Computed properties of CaLaS2 (P4/mmm)

CaLaS2 was derived from CaYS2 (P4/mmm; itself a constructed crystal) by replacing Y by La.

The geometry is from r2SCAN (our DFT code, 500 eV cutoff) under symmetry constraints. Values from PBEsol (our DFT code) follow a separate relaxation.

Computing times, on virtual CPUs of a shared AMD EPYC server
Method | k-points | One run
r2SCAN (our DFT code) | 10×10×7 | 48 s on 1 CPU
PBEsol (our DFT code) | 10×10×7 | 30 s on 1 CPU
TM (VASP) | 10×10×7 | not given
LAK (VASP) | 10×10×7 | not given
HSE06 (our DFT code) | 8×8×6 | 52 s on 2 CPUs
HSE12s (our DFT code) | 8×8×6 | 58 s on 2 CPUs
One run is the wall time to compute the 4-atom cell from scratch, at fixed geometry with those k-points, plus any analysis of its bands, orbitals and charges, which differs between methods.

The formation energy's elemental references include the S8 molecule. The plasma energy is the unscreened one, from the bands' slopes on the Fermi surface, which was sampled on a fine grid of its own, and not on the k-mesh. It is not the plasmon's energy, which is shifted by transitions between bands. Among metals that have been measured, Drude fits to optical data mostly come within 10% of such values for simple and noble metals. They are up to about 40% lower for transition metals and their compounds, and lower still for strongly correlated ones. The mean over directions is a root mean square. The resistivity is only the part that phonons cause in a perfect, ordered crystal, by the Boltzmann equation with harmonic phonons and no thermal expansion. In tests, half of 74 compounds measured 1.1 to 2 times r2SCAN's value, or 1.2 to 2.1 times PBEsol's, in part from their defects. A quarter measured more, carbides often several times as much, and a few about a third less than was computed. The mean over directions is the inverse of the mean conductivity, and is near a polycrystal's value.

data_CaLaS2
_symmetry_space_group_name_H-M 'P4/mmm'
_symmetry_Int_Tables_number 123
_cell_length_a 4.102
_cell_length_b 4.102
_cell_length_c 5.822
_cell_angle_alpha 90
_cell_angle_beta 90
_cell_angle_gamma 90
loop_
_atom_site_label
_atom_site_fract_x
_atom_site_fract_y
_atom_site_fract_z
S1 0 0 0.5
S2 0.5 0.5 0
Ca1 0 0 0
La1 0.5 0.5 0.5

Formation energy (eV/atom): r2SCAN gives −2.418, PBEsol gives −2.197
Volume per atom (Å³): r2SCAN gives 24.49, PBEsol gives 23.57
Resistivity from phonons at 300 K (mean over directions), in μΩ cm: r2SCAN gives 15.2, PBEsol gives 13.5
Drude plasma energy (mean over directions), in eV: r2SCAN gives 4.44, PBEsol gives 4.48

It has no band gap in r2SCAN. It has none in HSE06 or HSE12s either.

At 0 K, r2SCAN finds no imaginary vibration in a supercell of 72 atoms.